Relaxed surfaces of CaV2O6 (C2/m)

Miller indices refer to the conventional cell with roughly a = 9.4 Å, b = 3.6 Å, c = 7.0 Å, beta = 111.5°. A slab's termination, or an adsorbate's site, needn't be the most stable one. Unless it was free, the lattice is the bulk crystal's, which may come from another functional.

A (10-1) slab (4 Ca, 24 O and 8 V atoms), relaxed in r2SCAN:
36
Lattice="3.5795 0 0 0 9.4256 0 0 0 27.0027" pbc="T T F"
O 0 7.407 7.676
O 1.79 9.367 7.734
V 0 0.09 8.233
O 0 1.823 8.192
O 0 4.76 8.157
Ca 1.79 3.206 8.458
V 0 6.283 8.858
O 1.79 6.419 9.435
O 0 9.119 9.812
O 1.79 3.722 10.663
O 0 6.197 10.913
V 1.79 6.323 11.452
O 1.79 1.38 11.828
Ca 0 9.378 12.076
V 1.79 3.018 12.166
O 1.79 7.836 12.158
O 0 3.191 12.69
O 1.79 5.298 12.754
O 0 0.796 14.249
O 1.79 2.903 14.313
V 0 3.076 14.837
O 0 7.683 14.845
Ca 1.79 6.141 14.927
O 0 4.714 15.175
V 0 9.196 15.551
O 1.79 9.323 16.09
O 0 2.373 16.339
O 1.79 6.401 17.19
O 0 9.101 17.567
V 1.79 9.237 18.145
Ca 0 2.888 18.544
O 1.79 1.335 18.846
O 1.79 4.272 18.81
V 1.79 6.004 18.77
O 0 6.153 19.268
O 1.79 8.113 19.327

A (20-1) slab (3 Ca, 18 O and 6 V atoms), relaxed in r2SCAN with the first 11 atoms held:
27
Lattice="3.5795 0 0 1.7898 6.923 0 0 0 29.6105" pbc="T T F"
O 1.79 2.995 11.982
O 1.79 5.302 13.157
V 1.79 2.864 13.635
O 1.79 1.215 13.907
O 3.58 3.245 14.043
Ca 0 0 14.805
O 1.79 3.678 15.568
O 3.58 5.708 15.703
V 3.58 4.059 15.976
O 3.58 1.621 16.454
O 3.58 3.928 17.629
O 3.58 4.698 7.778
O 3.58 2.431 9.279
V 3.58 4.145 9.254
O 1.79 4.487 9.734
Ca 1.79 1.459 10.303
O 3.58 5.135 11.078
O 3.58 0.186 11.168
V 1.79 5.461 11.498
V 3.58 1.462 18.112
O 1.79 6.737 18.442
O 1.79 1.788 18.532
Ca 3.58 5.464 19.307
O 3.58 2.436 19.876
O 1.79 4.492 20.331
V 1.79 2.778 20.356
O 1.79 2.225 21.833

A (100) slab (6 Ca, 36 O and 12 V atoms), relaxed in r2SCAN with the first 24 atoms held:
54
Lattice="7.1265 0 0 0 7.159 0 0 0 28.0526" pbc="T T F"
O 6.566 1.79 11.587
O 6.566 5.369 11.587
Ca 1.736 1.79 11.854
Ca 1.736 5.369 11.854
O 4.033 1.79 12.121
O 4.033 5.369 12.121
O 1.354 0 13.316
O 1.354 3.58 13.316
V 4.968 1.79 13.49
V 4.968 5.369 13.49
O 5.521 0 13.568
O 5.521 3.58 13.568
O 6.814 1.79 14.484
O 6.814 5.369 14.484
V 0.241 0 14.563
V 0.241 3.58 14.563
O 3.855 1.79 14.737
O 3.855 5.369 14.737
O 1.176 0 15.932
O 1.176 3.58 15.932
Ca 3.472 0 16.198
Ca 3.472 3.58 16.198
O 5.769 0 16.465
O 5.769 3.58 16.465
O 2.71 0 7.722
O 2.61 3.58 7.794
Ca 0.519 0 8.297
O 6.797 1.913 8.958
O 6.798 5.246 8.957
V 3.355 0 9.226
O 3.831 1.775 9.336
V 3.234 3.58 9.259
O 3.832 5.384 9.336
O 5.236 0 9.938
O 1.95 0 10.216
V 5.693 1.845 10.176
O 5.072 3.58 10.158
V 5.693 5.314 10.176
O 2.003 3.58 10.405
O 3.206 1.79 17.648
O 3.259 5.369 17.837
V 6.642 0.056 17.877
O 0.137 1.79 17.895
V 6.642 3.524 17.877
O 7.099 5.369 18.115
O 1.377 3.594 18.716
O 1.377 7.144 18.716
V 1.975 1.79 18.794
V 1.853 5.369 18.826
O 5.538 0.123 19.095
O 5.538 3.456 19.095
Ca 4.689 5.369 19.756
O 2.599 1.79 20.259
O 2.499 5.369 20.331

A (110) slab (4 Ca, 24 O and 8 V atoms), relaxed in r2SCAN:
36
Lattice="5.009 0 0 2.5387 6.6847 0 0 0 27.1451" pbc="T T F"
O 1.874 1.132 7.581
O 6.377 3.925 7.676
V 2.439 2.549 8.194
O 4.134 2.357 8.276
Ca 4.984 0.153 8.511
O 3.889 4.961 8.515
V 5.234 4.236 9.098
O 1.828 2.658 9.804
O 6.059 5.54 9.767
O 0.446 0.626 10.74
O 4.687 3.475 10.804
V 1.247 1.934 11.422
O 2.623 1.285 12.021
Ca 6.488 6.067 11.982
O 2.29 3.904 12.066
V 3.911 3.68 12.418
O 5.209 2.254 12.885
O 4.451 5.186 12.891
O 4.268 0.081 14.254
O 3.511 3.012 14.26
V 4.809 1.587 14.727
O 1.421 1.363 15.079
O 6.096 3.982 15.124
Ca 4.77 5.885 15.163
V 2.464 3.333 15.723
O 4.032 1.792 16.341
O 3.264 4.641 16.405
O 1.882 2.609 17.341
O 5.2 6.412 17.378
V 3.486 1.031 18.047
O 4.831 0.306 18.63
Ca 3.736 5.114 18.634
O 4.586 2.91 18.869
V 1.272 2.718 18.951
O 2.343 1.342 19.469
O 1.837 4.135 19.564
